Relaxed point defects in Tb6Ni2Pb (Immm)

Each is one defect in a periodic cell, named by the atoms that it adds and removes. Nearby atoms may have rearranged, and its site needn't be the most stable one. Unless it was free, the lattice is the bulk crystal's, which may come from another functional.

One interstitial H atom (HNi4Pb2Tb12), relaxed in r2SCAN with the lattice free:
19
Lattice="-4.6198 -4.8829 -5.0588 0.0702 -9.7828 -10.1657 9.2577 -0.0494 10.1491" pbc="T T T"
Tb -2.705 -11.545 -10.143
Tb 0.124 -11.831 -7.877
Tb 0.068 -7.752 -7.863
Tb 2.953 -9.772 -6.855
Pb 0.039 -9.789 -5.087
Tb -1.838 -6.643 -5.1
Ni 0.013 -4.882 -3.827
Tb 2.923 -9.811 -3.314
H 2.349 -7.347 -2.558
Tb 1.776 -4.884 -1.802
Ni 4.685 -9.813 -1.289
Tb 6.536 -8.051 -0.016
Ni -0.013 -3.486 -0.011
Tb 1.745 -4.923 1.739
Tb 4.631 -6.943 2.747
Tb 4.575 -2.864 2.761
Tb 7.404 -3.15 5.027
Pb 4.633 -4.922 5.07
Ni 4.641 -1.426 5.06
